Relaxed structures from a DFT study of the fcc Al(111) / CsCl-type IrAl(110) junction

They can include metastable forms and reference structures, such as a clean host or a free molecule. Learned potentials proposed many of the starting structures, and made any amorphous part.

The stack (Al100Ir35), relaxed in r2SCAN under constraints:
135
Lattice="7.4031 0 0 2.5566 12.059 0 0 0 34" pbc="T T F"
Al 3.194 0.619 6.5
Al 0.543 1.547 6.5
Al 5.296 2.474 6.5
Al 2.645 3.402 6.5
Al 7.397 4.33 6.5
Al 4.747 5.257 6.5
Al 2.096 6.185 6.5
Al 6.848 7.113 6.5
Al 4.198 8.04 6.5
Al 8.95 8.968 6.5
Al 6.299 9.895 6.5
Al 3.649 10.823 6.5
Al 8.401 11.751 6.5
Al 1.605 0.31 8.811
Al 6.357 1.237 8.811
Al 3.706 2.165 8.811
Al 1.056 3.093 8.811
Al 5.808 4.02 8.811
Al 3.157 4.948 8.811
Al 7.91 5.876 8.811
Al 5.259 6.803 8.811
Al 2.608 7.731 8.811
Al 7.361 8.658 8.811
Al 4.71 9.586 8.811
Al 9.463 10.514 8.811
Al 6.812 11.441 8.811
Al 0.019 0.015 11.102
Al 4.781 0.943 11.095
Al 2.116 1.882 11.115
Al 6.878 2.804 11.127
Al 4.223 3.735 11.139
Al 6.331 5.577 11.15
Al 8.439 7.415 11.129
Al 5.786 8.342 11.136
Al 3.142 9.265 11.099
Al 7.884 10.204 11.109
Al 5.241 11.131 11.084
Al 1.579 4.652 11.154
Al 3.684 6.494 11.158
Al 3.167 0.624 13.374
Al 0.526 1.532 13.421
Al 5.273 2.495 13.422
Al 8.969 8.965 13.414
Al 6.293 9.887 13.408
Al 3.639 10.817 13.366
Al 8.38 11.737 13.391
Al 2.654 3.392 13.476
Al 7.394 4.362 13.477
Al 4.776 5.264 13.52
Al 2.109 6.212 13.501
Al 6.883 7.12 13.496
Al 4.207 8.049 13.464
Al 9.515 10.652 15.633
Al 6.788 11.492 15.632
Al 1.574 0.378 15.665
Al 6.279 1.235 15.66
Al 1 3.059 15.703
Al 7.478 8.824 15.697
Al 4.783 9.68 15.698
Al 3.644 2.174 15.763
Al 5.809 4.02 15.836
Al 3.179 4.942 15.764
Al 5.365 6.903 15.779
Al 2.731 7.82 15.82
Al 7.995 5.913 15.865
Ir 1.847 1.706 17.86
Ir 4.271 3.451 17.901
Ir 4.348 8.491 17.903
Ir 6.845 10.235 17.881
Ir 9.347 11.997 17.871
Al 4.325 0.802 17.999
Al 6.77 2.544 18.004
Al 1.798 4.261 18.043
Ir 6.733 5.15 17.965
Ir 1.842 6.809 17.977
Al 9.285 9.392 18.027
Al 4.383 11.12 18.014
Al 4.286 5.966 18.088
Al 6.803 7.68 18.069
Al 0.591 0.806 20.026
Al 8.07 11.142 20.025
Ir 5.525 1.668 20.083
Al 3.058 2.524 20.051
Ir 7.989 3.384 20.112
Al 5.524 4.244 20.088
Ir 3.059 5.105 20.142
Al 8.005 5.97 20.109
Ir 5.548 6.838 20.144
Al 3.095 7.7 20.093
Ir 8.041 8.561 20.123
Al 5.581 9.42 20.052
Ir 3.127 10.278 20.089
Ir 5.609 12.005 20.073
Al 4.281 0.803 22.222
Ir 1.818 1.661 22.18
Al 6.757 2.521 22.232
Ir 4.295 3.382 22.193
Al 1.829 4.244 22.243
Ir 6.772 5.108 22.205
Al 4.31 5.973 22.247
Ir 1.851 6.839 22.207
Al 6.795 7.704 22.244
Ir 4.334 8.567 22.197
Al 9.28 9.428 22.234
Ir 6.817 10.289 22.182
Al 4.359 11.146 22.222
Ir 9.299 12.005 22.175
Al 0.574 0.808 24.314
Ir 5.516 1.669 24.314
Al 3.054 2.531 24.314
Ir 7.996 3.392 24.314
Al 5.535 4.253 24.314
Ir 3.074 5.115 24.314
Al 8.015 5.976 24.314
Ir 5.554 6.837 24.314
Al 3.093 7.699 24.314
Ir 8.034 8.56 24.314
Al 5.573 9.421 24.314
Ir 3.112 10.283 24.314
Al 8.053 11.144 24.314
Ir 5.592 12.006 24.314
Al 4.276 0.808 26.424
Ir 1.814 1.669 26.424
Al 6.756 2.531 26.424
Ir 4.295 3.392 26.424
Al 1.833 4.253 26.424
Ir 6.775 5.115 26.424
Al 4.314 5.976 26.424
Ir 1.852 6.837 26.424
Al 6.794 7.699 26.424
Ir 4.333 8.56 26.424
Al 9.275 9.421 26.424
Ir 6.813 10.283 26.424
Al 4.352 11.144 26.424
Ir 9.294 12.006 26.424

The stack (Al99Ir35), relaxed in r2SCAN under constraints:
134
Lattice="7.4031 0 0 2.5566 12.059 0 0 0 34" pbc="T T F"
Al 3.194 0.619 6.5
Al 0.543 1.547 6.5
Al 5.296 2.474 6.5
Al 2.645 3.402 6.5
Al 7.397 4.33 6.5
Al 4.747 5.257 6.5
Al 2.096 6.185 6.5
Al 6.848 7.113 6.5
Al 4.198 8.04 6.5
Al 8.95 8.968 6.5
Al 6.299 9.895 6.5
Al 3.649 10.823 6.5
Al 8.401 11.751 6.5
Al 1.605 0.31 8.811
Al 6.357 1.237 8.811
Al 3.706 2.165 8.811
Al 1.056 3.093 8.811
Al 5.808 4.02 8.811
Al 3.157 4.948 8.811
Al 7.91 5.876 8.811
Al 5.259 6.803 8.811
Al 2.608 7.731 8.811
Al 7.361 8.658 8.811
Al 4.71 9.586 8.811
Al 9.463 10.514 8.811
Al 6.812 11.441 8.811
Al 0.014 0.034 11.138
Al 4.761 0.95 11.146
Al 4.216 3.706 11.149
Al 1.587 4.631 11.136
Al 6.344 5.548 11.107
Al 3.685 6.489 11.104
Al 8.445 7.413 11.084
Al 5.782 8.356 11.103
Al 3.132 9.287 11.084
Al 7.872 10.229 11.108
Al 5.22 11.156 11.119
Al 2.114 1.877 11.166
Al 6.869 2.784 11.168
Al 4.795 5.258 13.415
Al 2.104 6.17 13.423
Al 6.865 7.103 13.375
Al 4.184 8.025 13.379
Al 8.93 8.965 13.35
Al 6.266 9.881 13.402
Al 3.609 10.854 13.415
Al 8.373 11.732 13.443
Al 3.15 0.664 13.482
Al 5.286 2.511 13.507
Al 7.426 4.335 13.479
Al 0.522 1.586 13.565
Al 2.638 3.428 13.586
Al 5.369 6.935 15.635
Al 2.626 7.766 15.619
Al 7.367 8.721 15.616
Al 4.623 9.582 15.632
Al 6.241 1.176 15.733
Al 3.387 5.058 15.711
Al 9.378 10.512 15.727
Al 6.692 11.392 15.686
Al 1.524 0.355 15.839
Al 6.061 4.046 15.843
Al 8.085 5.872 15.77
Al 3.634 2.216 15.865
Ir 2.509 6.474 17.829
Ir 7.501 10.033 17.836
Ir 4.937 3.103 17.929
Ir 5.001 8.278 17.859
Ir 2.507 11.825 17.863
Al 4.894 0.545 18.029
Ir 2.462 1.401 17.98
Al 7.455 2.311 17.959
Al 2.403 3.915 17.974
Ir 7.385 4.828 17.955
Al 4.956 5.679 18.018
Al 7.441 7.412 17.993
Al 2.551 9.142 17.982
Al 5.013 10.881 17.985
Al 1.256 5.708 20.04
Al 3.733 7.421 20.001
Ir 8.686 8.289 20.046
Al 6.225 9.151 20.002
Al 8.7 10.875 20.02
Al 1.203 0.533 20.059
Ir 6.159 1.403 20.089
Al 3.695 2.26 20.08
Ir 1.225 3.123 20.118
Al 6.166 3.98 20.074
Ir 3.7 4.838 20.079
Ir 6.192 6.574 20.083
Ir 3.756 10.013 20.055
Ir 6.233 11.722 20.093
Al 4.917 0.535 22.205
Ir 2.451 1.395 22.177
Al 7.39 2.26 22.213
Ir 4.929 3.125 22.176
Al 2.467 3.989 22.212
Ir 7.409 4.853 22.174
Al 4.945 5.712 22.201
Ir 2.488 6.575 22.156
Al 7.432 7.435 22.199
Ir 4.969 8.294 22.153
Al 2.511 9.151 22.195
Ir 7.456 10.008 22.155
Al 4.99 10.868 22.205
Ir 2.53 11.729 22.163
Al 1.208 0.542 24.285
Ir 6.149 1.404 24.285
Al 3.688 2.265 24.285
Ir 1.227 3.126 24.285
Al 6.168 3.988 24.285
Ir 3.707 4.849 24.285
Al 1.246 5.71 24.285
Ir 6.187 6.572 24.285
Al 3.726 7.433 24.285
Ir 8.668 8.294 24.285
Al 6.206 9.156 24.285
Ir 3.745 10.017 24.285
Al 8.687 10.879 24.285
Ir 6.226 11.74 24.285
Al 4.909 0.542 26.395
Ir 2.448 1.404 26.395
Al 7.389 2.265 26.395
Ir 4.928 3.126 26.395
Al 2.467 3.988 26.395
Ir 7.409 4.849 26.395
Al 4.947 5.71 26.395
Ir 2.486 6.572 26.395
Al 7.428 7.433 26.395
Ir 4.966 8.294 26.395
Al 2.505 9.156 26.395
Ir 7.447 10.017 26.395
Al 4.985 10.879 26.395
Ir 2.524 11.74 26.395

The stack (Al99Ir35), relaxed in r2SCAN under constraints:
134
Lattice="7.4031 0 0 2.5566 12.059 0 0 0 34" pbc="T T F"
Al 3.194 0.619 6.5
Al 0.543 1.547 6.5
Al 5.296 2.474 6.5
Al 2.645 3.402 6.5
Al 7.397 4.33 6.5
Al 4.747 5.257 6.5
Al 2.096 6.185 6.5
Al 6.848 7.113 6.5
Al 4.198 8.04 6.5
Al 8.95 8.968 6.5
Al 6.299 9.895 6.5
Al 3.649 10.823 6.5
Al 8.401 11.751 6.5
Al 1.605 0.31 8.811
Al 6.357 1.237 8.811
Al 3.706 2.165 8.811
Al 1.056 3.093 8.811
Al 5.808 4.02 8.811
Al 3.157 4.948 8.811
Al 7.91 5.876 8.811
Al 5.259 6.803 8.811
Al 2.608 7.731 8.811
Al 7.361 8.658 8.811
Al 4.71 9.586 8.811
Al 9.463 10.514 8.811
Al 6.812 11.441 8.811
Al 0.014 0.016 11.1
Al 4.767 0.928 11.117
Al 2.106 1.882 11.108
Al 6.871 2.798 11.11
Al 4.217 3.739 11.126
Al 1.571 4.655 11.132
Al 6.335 5.59 11.14
Al 3.683 6.503 11.145
Al 8.442 7.44 11.142
Al 5.789 8.354 11.134
Al 3.135 9.274 11.115
Al 7.883 10.204 11.128
Al 5.225 11.131 11.102
Al 3.116 0.64 13.373
Al 0.494 1.537 13.419
Al 5.245 2.502 13.393
Al 2.629 3.405 13.439
Al 7.378 4.366 13.433
Al 6.299 9.905 13.42
Al 3.619 10.828 13.398
Al 8.397 11.729 13.428
Al 4.776 5.271 13.483
Al 2.111 6.217 13.465
Al 6.892 7.144 13.496
Al 4.214 8.063 13.457
Al 8.997 9.002 13.505
Al 6.745 11.546 15.612
Al 1.263 0.309 15.72
Al 6.172 1.258 15.651
Al 3.508 2.169 15.74
Al 0.945 3.083 15.665
Al 3.161 4.934 15.7
Al 7.522 8.877 15.715
Al 4.741 9.733 15.695
Al 5.76 4.038 15.782
Al 7.988 5.915 15.828
Al 5.379 6.908 15.764
Al 2.744 7.777 15.792
Ir 1.786 1.815 17.822
Ir 4.181 3.557 17.844
Ir 6.794 10.332 17.823
Ir 6.762 0.113 17.873
Ir 6.616 5.275 17.901
Ir 1.705 6.958 17.947
Ir 4.23 8.603 17.87
Al 9.241 9.589 17.912
Al 4.265 0.893 17.972
Al 6.692 2.664 17.97
Al 1.706 4.386 17.988
Al 4.155 6.078 18.034
Al 4.313 11.21 18.001
Al 6.69 7.8 18.05
Ir 2.972 0.061 20.036
Al 0.509 0.932 19.996
Al 2.968 2.645 20.005
Al 5.425 4.365 20.036
Al 5.495 9.537 20.018
Al 7.991 11.263 19.979
Ir 5.429 1.796 20.05
Ir 7.898 3.511 20.065
Ir 2.957 5.225 20.095
Al 7.898 6.092 20.064
Ir 5.438 6.955 20.099
Al 2.989 7.823 20.051
Ir 7.953 8.692 20.076
Ir 3.038 10.397 20.059
Ir 6.651 0.069 22.136
Ir 1.726 1.786 22.138
Ir 6.725 10.412 22.144
Al 4.19 0.927 22.182
Al 6.663 2.647 22.189
Ir 4.199 3.507 22.151
Al 1.733 4.368 22.2
Ir 6.674 5.233 22.16
Al 4.211 6.095 22.204
Ir 1.753 6.961 22.163
Al 6.701 7.828 22.193
Ir 4.239 8.687 22.158
Al 9.184 9.55 22.191
Al 4.266 11.268 22.182
Ir 2.94 0.07 24.271
Al 0.479 0.932 24.271
Ir 5.42 1.793 24.271
Al 2.959 2.654 24.271
Ir 7.901 3.516 24.271
Al 5.439 4.377 24.271
Ir 2.978 5.238 24.271
Al 7.92 6.1 24.271
Ir 5.459 6.961 24.271
Al 2.997 7.822 24.271
Ir 7.939 8.684 24.271
Al 5.478 9.545 24.271
Ir 3.016 10.406 24.271
Al 7.958 11.268 24.271
Ir 6.642 0.07 26.381
Al 4.18 0.932 26.381
Ir 1.719 1.793 26.381
Al 6.661 2.654 26.381
Ir 4.199 3.516 26.381
Al 1.738 4.377 26.381
Ir 6.68 5.238 26.381
Al 4.218 6.1 26.381
Ir 1.757 6.961 26.381
Al 6.699 7.822 26.381
Ir 4.237 8.684 26.381
Al 9.179 9.545 26.381
Ir 6.718 10.406 26.381
Al 4.256 11.268 26.381

The stack (Al98Ir35), relaxed in r2SCAN under constraints:
133
Lattice="7.4031 0 0 2.5566 12.059 0 0 0 34" pbc="T T F"
Al 3.194 0.619 6.5
Al 0.543 1.547 6.5
Al 5.296 2.474 6.5
Al 2.645 3.402 6.5
Al 7.397 4.33 6.5
Al 4.747 5.257 6.5
Al 2.096 6.185 6.5
Al 6.848 7.113 6.5
Al 4.198 8.04 6.5
Al 8.95 8.968 6.5
Al 6.299 9.895 6.5
Al 3.649 10.823 6.5
Al 8.401 11.751 6.5
Al 1.605 0.31 8.811
Al 6.357 1.237 8.811
Al 3.706 2.165 8.811
Al 1.056 3.093 8.811
Al 5.808 4.02 8.811
Al 3.157 4.948 8.811
Al 7.91 5.876 8.811
Al 5.259 6.803 8.811
Al 2.608 7.731 8.811
Al 7.361 8.658 8.811
Al 4.71 9.586 8.811
Al 9.463 10.514 8.811
Al 6.812 11.441 8.811
Al 4.764 0.93 11.105
Al 2.127 1.852 11.139
Al 6.87 2.791 11.11
Al 4.221 3.74 11.122
Al 1.567 4.651 11.133
Al 6.333 5.596 11.149
Al 3.685 6.51 11.148
Al 8.445 7.434 11.147
Al 5.795 8.349 11.137
Al 3.135 9.276 11.134
Al 7.904 10.192 11.106
Al 5.229 11.127 11.124
Al 2.595 12.055 11.107
Al 0.507 1.508 13.416
Al 5.246 2.497 13.383
Al 2.614 3.4 13.436
Al 7.375 4.361 13.436
Al 6.373 9.892 13.415
Al 8.417 11.733 13.359
Al 3.203 0.599 13.467
Al 4.746 5.269 13.473
Al 2.102 6.228 13.476
Al 6.883 7.152 13.54
Al 4.234 8.076 13.465
Al 8.979 9.01 13.548
Al 3.706 10.792 13.476
Al 6.043 1.166 15.594
Al 0.873 3.029 15.649
Al 1.216 0.248 15.723
Al 3.455 2.17 15.718
Al 3.119 4.95 15.718
Al 5.303 6.878 15.735
Al 8.048 10.491 15.736
Al 5.723 3.992 15.773
Al 7.953 5.906 15.795
Al 2.69 7.935 15.776
Al 5.218 9.845 15.794
Ir 1.78 1.697 17.792
Ir 4.21 3.438 17.842
Ir 4.334 8.467 17.782
Ir 9.259 12.01 17.759
Al 4.23 0.751 17.893
Al 6.694 2.539 17.931
Ir 6.668 5.163 17.883
Ir 1.806 6.803 17.886
Al 6.822 7.733 17.921
Al 9.251 9.406 17.931
Ir 6.772 10.252 17.887
Al 1.735 4.254 17.973
Al 4.234 5.952 18.033
Al 4.311 11.101 17.976
Al 0.518 0.799 19.955
Ir 5.456 1.661 20.003
Al 2.997 2.516 19.984
Ir 7.928 3.379 20.034
Al 5.47 4.242 20.015
Al 7.954 5.974 20.023
Al 3.051 7.696 20.007
Ir 8 8.559 20.049
Al 5.521 9.403 19.996
Ir 3.063 10.27 20.016
Al 8.015 11.146 19.974
Ir 5.537 12.003 20.018
Ir 3.001 5.1 20.069
Ir 5.508 6.842 20.055
Ir 1.757 1.658 22.111
Ir 4.239 3.377 22.12
Ir 6.719 5.103 22.127
Ir 1.799 6.831 22.131
Ir 4.28 8.559 22.123
Ir 6.761 10.281 22.116
Ir 9.241 11.999 22.106
Al 4.222 0.799 22.151
Al 6.697 2.515 22.156
Al 1.773 4.238 22.171
Al 4.262 5.97 22.166
Al 6.745 7.696 22.165
Al 9.223 9.418 22.162
Al 4.3 11.14 22.152
Al 0.521 0.799 24.241
Ir 5.462 1.661 24.241
Al 3.001 2.522 24.241
Ir 7.943 3.383 24.241
Al 5.481 4.245 24.241
Ir 3.02 5.106 24.241
Al 7.962 5.967 24.241
Ir 5.501 6.829 24.241
Al 3.039 7.69 24.241
Ir 7.981 8.551 24.241
Al 5.52 9.413 24.241
Ir 3.058 10.274 24.241
Al 8 11.135 24.241
Ir 5.539 11.997 24.241
Al 4.222 0.799 26.351
Ir 1.761 1.661 26.351
Al 6.703 2.522 26.351
Ir 4.241 3.383 26.351
Al 1.78 4.245 26.351
Ir 6.722 5.106 26.351
Al 4.26 5.967 26.351
Ir 1.799 6.829 26.351
Al 6.741 7.69 26.351
Ir 4.279 8.551 26.351
Al 9.221 9.413 26.351
Ir 6.76 10.274 26.351
Al 4.298 11.135 26.351
Ir 9.24 11.997 26.351

The stack (Al98Ir35), relaxed in r2SCAN under constraints:
133
Lattice="7.4031 0 0 2.5566 12.059 0 0 0 34" pbc="T T F"
Al 3.194 0.619 6.5
Al 0.543 1.547 6.5
Al 5.296 2.474 6.5
Al 2.645 3.402 6.5
Al 7.397 4.33 6.5
Al 4.747 5.257 6.5
Al 2.096 6.185 6.5
Al 6.848 7.113 6.5
Al 4.198 8.04 6.5
Al 8.95 8.968 6.5
Al 6.299 9.895 6.5
Al 3.649 10.823 6.5
Al 8.401 11.751 6.5
Al 1.605 0.31 8.811
Al 6.357 1.237 8.811
Al 3.706 2.165 8.811
Al 1.056 3.093 8.811
Al 5.808 4.02 8.811
Al 3.157 4.948 8.811
Al 7.91 5.876 8.811
Al 5.259 6.803 8.811
Al 2.608 7.731 8.811
Al 7.361 8.658 8.811
Al 4.71 9.586 8.811
Al 9.463 10.514 8.811
Al 6.812 11.441 8.811
Al 0.026 0.011 11.103
Al 4.767 0.944 11.096
Al 2.118 1.889 11.125
Al 6.859 2.809 11.125
Al 3.668 6.496 11.146
Al 5.791 8.337 11.125
Al 3.146 9.259 11.1
Al 7.887 10.199 11.102
Al 5.242 11.13 11.084
Al 4.214 3.738 11.152
Al 1.559 4.65 11.155
Al 6.317 5.58 11.173
Al 8.422 7.401 11.16
Al 3.168 0.639 13.379
Al 0.504 1.521 13.402
Al 5.248 2.514 13.444
Al 8.999 8.961 13.395
Al 6.302 9.87 13.404
Al 3.667 10.805 13.366
Al 8.38 11.732 13.381
Al 2.606 3.432 13.519
Al 7.376 4.375 13.5
Al 2.126 6.188 13.529
Al 4.227 8.022 13.465
Al 4.727 5.279 13.551
Al 6.846 7.121 13.59
Al 1.583 0.346 15.634
Al 6.223 1.208 15.641
Al 9.557 10.619 15.608
Al 6.782 11.46 15.597
Al 0.876 3.019 15.69
Al 7.583 8.772 15.682
Al 4.878 9.544 15.731
Al 3.567 2.258 15.795
Al 5.683 4.061 15.848
Al 7.962 5.94 15.843
Al 2.86 7.718 15.828
Ir 1.847 1.676 17.819
Ir 6.813 10.147 17.815
Ir 9.331 11.942 17.84
Ir 4.338 3.364 17.94
Al 1.924 4.243 17.942
Ir 6.804 5.038 17.929
Al 4.321 5.904 17.876
Ir 1.837 6.764 17.923
Al 6.712 7.563 17.949
Ir 4.293 8.451 17.914
Al 4.317 0.744 17.965
Al 6.776 2.471 17.992
Al 9.267 9.338 17.994
Al 4.361 11.066 17.978
Al 0.596 0.744 19.993
Al 3.07 2.465 20.022
Al 3.089 7.626 20.049
Al 5.575 9.348 20.01
Al 8.06 11.068 19.983
Ir 5.608 11.938 20.029
Ir 5.537 1.59 20.062
Ir 8.025 3.322 20.062
Al 5.555 4.188 20.056
Ir 3.092 5.053 20.081
Al 8.023 5.905 20.052
Ir 5.547 6.764 20.079
Ir 8.022 8.488 20.059
Ir 3.115 10.221 20.059
Ir 1.833 1.593 22.14
Ir 6.818 10.217 22.137
Ir 9.305 11.934 22.14
Al 4.29 0.733 22.181
Al 6.777 2.455 22.181
Ir 4.311 3.315 22.153
Al 1.851 4.181 22.184
Ir 6.788 5.042 22.157
Al 4.322 5.906 22.192
Ir 1.857 6.771 22.157
Al 6.796 7.631 22.183
Ir 4.337 8.496 22.151
Al 9.276 9.355 22.179
Al 4.362 11.076 22.179
Al 0.586 0.736 24.267
Ir 5.527 1.597 24.267
Al 3.066 2.459 24.267
Ir 8.008 3.32 24.267
Al 5.546 4.181 24.267
Ir 3.085 5.043 24.267
Al 8.027 5.904 24.267
Ir 5.565 6.766 24.267
Al 3.104 7.627 24.267
Ir 8.046 8.488 24.267
Al 5.584 9.35 24.267
Ir 3.123 10.211 24.267
Al 8.065 11.072 24.267
Ir 5.604 11.934 24.267
Al 4.287 0.736 26.377
Ir 1.826 1.597 26.377
Al 6.767 2.459 26.377
Ir 4.306 3.32 26.377
Al 1.845 4.181 26.377
Ir 6.787 5.043 26.377
Al 4.325 5.904 26.377
Ir 1.864 6.766 26.377
Al 6.806 7.627 26.377
Ir 4.344 8.488 26.377
Al 9.286 9.35 26.377
Ir 6.825 10.211 26.377
Al 4.363 11.072 26.377
Ir 9.305 11.934 26.377

The stack (Al99Ir34), relaxed in r2SCAN under constraints:
133
Lattice="7.4031 0 0 2.5566 12.059 0 0 0 34" pbc="T T F"
Al 3.194 0.619 6.5
Al 0.543 1.547 6.5
Al 5.296 2.474 6.5
Al 2.645 3.402 6.5
Al 7.397 4.33 6.5
Al 4.747 5.257 6.5
Al 2.096 6.185 6.5
Al 6.848 7.113 6.5
Al 4.198 8.04 6.5
Al 8.95 8.968 6.5
Al 6.299 9.895 6.5
Al 3.649 10.823 6.5
Al 8.401 11.751 6.5
Al 1.605 0.31 8.811
Al 6.357 1.237 8.811
Al 3.706 2.165 8.811
Al 1.056 3.093 8.811
Al 5.808 4.02 8.811
Al 3.157 4.948 8.811
Al 7.91 5.876 8.811
Al 5.259 6.803 8.811
Al 2.608 7.731 8.811
Al 7.361 8.658 8.811
Al 4.71 9.586 8.811
Al 9.463 10.514 8.811
Al 6.812 11.441 8.811
Al 2.147 1.854 11.143
Al 6.881 2.776 11.137
Al 4.255 3.689 11.147
Al 1.602 4.62 11.112
Al 6.352 5.556 11.11
Al 3.7 6.483 11.086
Al 8.441 7.432 11.097
Al 5.786 8.364 11.097
Al 3.136 9.309 11.116
Al 7.892 10.231 11.129
Al 0.035 0.015 11.161
Al 4.789 0.942 11.172
Al 5.241 11.163 11.153
Al 7.451 4.324 13.412
Al 4.773 5.239 13.391
Al 2.108 6.187 13.356
Al 6.846 7.103 13.369
Al 4.184 8.059 13.364
Al 8.959 8.963 13.411
Al 6.303 9.923 13.406
Al 0.573 1.575 13.484
Al 2.663 3.39 13.471
Al 3.678 10.846 13.49
Al 8.434 11.792 13.494
Al 3.246 0.656 13.561
Al 5.299 2.481 13.616
Al 3.284 5.001 15.616
Al 7.955 5.982 15.61
Al 5.246 6.823 15.598
Al 7.305 8.632 15.624
Al 6.041 4.112 15.71
Al 2.561 7.77 15.665
Al 4.669 9.555 15.736
Al 9.454 10.489 15.716
Al 1.747 0.26 15.804
Al 6.882 11.38 15.802
Al 6.578 1.317 15.9
Al 1.325 3.077 15.942
Al 3.835 2.029 16.215
Ir 2.996 3.895 17.811
Ir 5.537 5.594 17.812
Ir 7.969 7.355 17.788
Ir 2.955 9.137 17.791
Ir 5.355 10.861 17.811
Ir 5.29 0.498 17.863
Al 3.033 6.452 17.946
Al 5.479 8.245 17.938
Al 7.947 4.689 18.002
Al 7.881 9.967 17.96
Al 2.93 11.811 18.025
Al 5.482 3.002 18.081
Al 1.681 2.932 19.816
Al 1.755 8.212 19.949
Al 6.646 1.355 19.956
Ir 4.135 2.182 20.039
Al 4.212 4.754 19.97
Ir 1.761 5.626 20.015
Al 6.698 6.495 19.954
Ir 4.227 7.357 19.994
Ir 6.679 9.079 20.015
Al 4.202 9.949 19.966
Ir 9.119 10.798 20.028
Al 6.626 11.692 19.958
Ir 1.637 0.44 20.074
Ir 6.685 3.917 20.052
Ir 5.384 0.456 22.103
Al 2.919 1.322 22.126
Ir 7.864 2.195 22.115
Al 5.388 3.037 22.115
Ir 2.938 3.908 22.096
Al 7.904 4.769 22.138
Ir 5.43 5.641 22.105
Al 2.976 6.487 22.128
Ir 7.917 7.353 22.092
Al 5.449 8.21 22.133
Ir 2.984 9.071 22.091
Al 7.924 9.938 22.135
Ir 5.477 10.775 22.119
Al 3.006 11.664 22.127
Ir 1.691 0.459 24.214
Al 6.632 1.32 24.214
Ir 4.171 2.182 24.214
Al 1.71 3.043 24.214
Ir 6.651 3.904 24.214
Al 4.19 4.766 24.214
Ir 1.729 5.627 24.214
Al 6.67 6.488 24.214
Ir 4.209 7.35 24.214
Al 1.748 8.211 24.214
Ir 6.689 9.073 24.214
Al 4.228 9.934 24.214
Ir 9.17 10.795 24.214
Al 6.709 11.657 24.214
Ir 5.392 0.459 26.325
Al 2.931 1.32 26.325
Ir 0.469 2.182 26.325
Al 5.411 3.043 26.325
Ir 2.95 3.904 26.325
Al 7.892 4.766 26.325
Ir 5.43 5.627 26.325
Al 2.969 6.488 26.325
Ir 7.911 7.35 26.325
Al 5.449 8.211 26.325
Ir 2.988 9.073 26.325
Al 7.93 9.934 26.325
Ir 5.468 10.795 26.325
Al 3.007 11.657 26.325

One of the parted halves (Al65), relaxed in r2SCAN with the first 26 atoms held:
65
Lattice="7.4031 0 0 2.5566 12.059 0 0 0 34" pbc="T T F"
Al 3.194 0.619 6.5
Al 0.543 1.547 6.5
Al 5.296 2.474 6.5
Al 2.645 3.402 6.5
Al 7.397 4.33 6.5
Al 4.747 5.257 6.5
Al 2.096 6.185 6.5
Al 6.848 7.113 6.5
Al 4.198 8.04 6.5
Al 8.95 8.968 6.5
Al 6.299 9.895 6.5
Al 3.649 10.823 6.5
Al 8.401 11.751 6.5
Al 1.605 0.31 8.811
Al 6.357 1.237 8.811
Al 3.706 2.165 8.811
Al 1.056 3.093 8.811
Al 5.808 4.02 8.811
Al 3.157 4.948 8.811
Al 7.91 5.876 8.811
Al 5.259 6.803 8.811
Al 2.608 7.731 8.811
Al 7.361 8.658 8.811
Al 4.71 9.586 8.811
Al 9.463 10.514 8.811
Al 6.812 11.441 8.811
Al 0.025 0.001 11.129
Al 4.778 0.929 11.129
Al 2.127 1.857 11.129
Al 6.879 2.785 11.129
Al 4.229 3.712 11.129
Al 1.578 4.64 11.129
Al 6.33 5.567 11.129
Al 3.68 6.495 11.129
Al 8.432 7.423 11.129
Al 5.782 8.35 11.129
Al 3.131 9.278 11.129
Al 7.883 10.205 11.129
Al 5.232 11.133 11.129
Al 3.198 0.621 13.447
Al 0.547 1.549 13.447
Al 5.299 2.476 13.447
Al 2.649 3.404 13.447
Al 7.401 4.331 13.447
Al 4.751 5.259 13.447
Al 2.1 6.187 13.447
Al 6.852 7.114 13.447
Al 4.201 8.042 13.447
Al 8.954 8.969 13.448
Al 6.303 9.897 13.447
Al 3.652 10.825 13.447
Al 8.405 11.752 13.447
Al 1.604 0.31 15.782
Al 6.356 1.237 15.783
Al 3.706 2.165 15.783
Al 1.055 3.092 15.782
Al 5.807 4.02 15.783
Al 3.157 4.947 15.782
Al 7.909 5.875 15.782
Al 5.259 6.803 15.782
Al 2.608 7.731 15.783
Al 7.36 8.658 15.783
Al 4.709 9.586 15.783
Al 9.462 10.513 15.783
Al 6.811 11.441 15.782
